Relaxed structures: Fm-3m Co(100) on F-43m ZnSe(100)

5 cells of Co(100) on 2 of ZnSe(100), with [031] along [001]; the film is strained by +1.9% and +1.9% in the plane and −2.1% along its normal. The learned potential PET-MAD placed the film on the substrate, for up to three pairs of terminations. DFT then relaxed up to 6 Å on each side of the interface, with the rest of the substrate held and the rest of the film rigid, and the same atoms of each slab alone.

The strained slab of Fm-3m Co(100) alone (Co35), relaxed in r2SCAN+rVV10:
35
Lattice="3.9914 3.9914 0 -3.9914 3.9914 0 0 0 24" pbc="T T F"
Co 1.31 1.81 6.916
Co -1.085 2.608 6.916
Co 2.108 4.205 6.916
Co -0.287 5.003 6.916
Co 0.512 7.398 6.916
Co -0.287 1.012 8.577
Co 0.512 3.406 8.577
Co -1.883 4.205 8.577
Co 1.31 5.801 8.577
Co -1.085 6.6 8.577
Co 1.31 1.81 10.292
Co -1.085 2.608 10.292
Co 2.108 4.205 10.292
Co -0.287 5.003 10.292
Co 0.512 7.398 10.292
Co -0.287 1.012 12
Co 0.512 3.406 12
Co -1.883 4.205 12
Co 1.31 5.801 12
Co -1.085 6.6 12
Co 1.31 1.81 13.714
Co -1.085 2.608 13.714
Co 2.108 4.205 13.714
Co -0.287 5.003 13.714
Co 0.512 7.398 13.714
Co -0.287 1.012 15.428
Co 0.512 3.406 15.428
Co -1.883 4.205 15.428
Co 1.31 5.801 15.428
Co -1.085 6.6 15.428
Co 1.31 1.81 17.142
Co -1.085 2.608 17.142
Co 2.108 4.205 17.142
Co -0.287 5.003 17.142
Co 0.512 7.398 17.142

The interface (Co35Se14Zn14), relaxed in r2SCAN+rVV10:
63
Lattice="3.9914 3.9914 0 -3.9914 3.9914 0 0 0 43.2" pbc="T T F"
Zn 1.99 2.002 6.936
Se -0.246 1.996 7.06
Se 0.238 5.988 7.055
Zn -0.005 3.993 8.523
Zn 3.988 3.991 8.522
Se -2 4.002 9.951
Se 1.991 3.98 9.951
Zn -1.996 1.996 11.363
Zn 1.996 1.996 11.363
Se 0 1.996 12.774
Se 0 5.987 12.774
Zn 0 0 14.185
Zn 0 3.991 14.185
Se -1.996 3.991 15.596
Se 1.996 3.991 15.596
Zn -1.996 1.996 17.008
Zn 1.996 1.996 17.008
Se 0 1.996 18.419
Se 0 5.987 18.419
Zn -3.967 3.998 19.792
Zn 0.015 3.987 19.771
Se 2.005 3.979 21.145
Se -1.955 4.053 21.152
Zn -1.962 2.003 22.448
Zn -1.92 6.043 22.613
Se 0.012 1.818 23.85
Se 0.161 6.314 24.008
Zn -0.717 4.063 24.495
Co 0.093 2.524 26.194
Co -2.363 3.343 26.179
Co 3.275 4.173 26.171
Co 0.887 4.995 26.2
Co -1.515 5.777 26.184
Co 0.892 0.962 27.838
Co -1.517 1.762 27.835
Co 1.681 3.377 27.814
Co -0.727 4.155 27.815
Co 0.064 6.569 27.864
Co 0.084 2.571 29.528
Co -2.309 3.366 29.541
Co 3.274 4.168 29.544
Co 0.878 4.957 29.534
Co -1.518 5.759 29.541
Co 0.88 0.972 31.237
Co -1.515 1.77 31.237
Co 1.678 3.366 31.237
Co -0.717 4.165 31.237
Co 0.082 6.56 31.237
Co 0.082 2.568 32.95
Co -2.313 3.366 32.95
Co 3.275 4.165 32.95
Co 0.88 4.963 32.95
Co -1.515 5.761 32.95
Co 0.88 0.972 34.664
Co -1.515 1.77 34.664
Co 1.678 3.366 34.664
Co -0.717 4.165 34.664
Co 0.082 6.56 34.664
Co 0.082 2.568 36.378
Co -2.313 3.366 36.378
Co 3.275 4.165 36.378
Co 0.88 4.963 36.378
Co -1.515 5.761 36.378
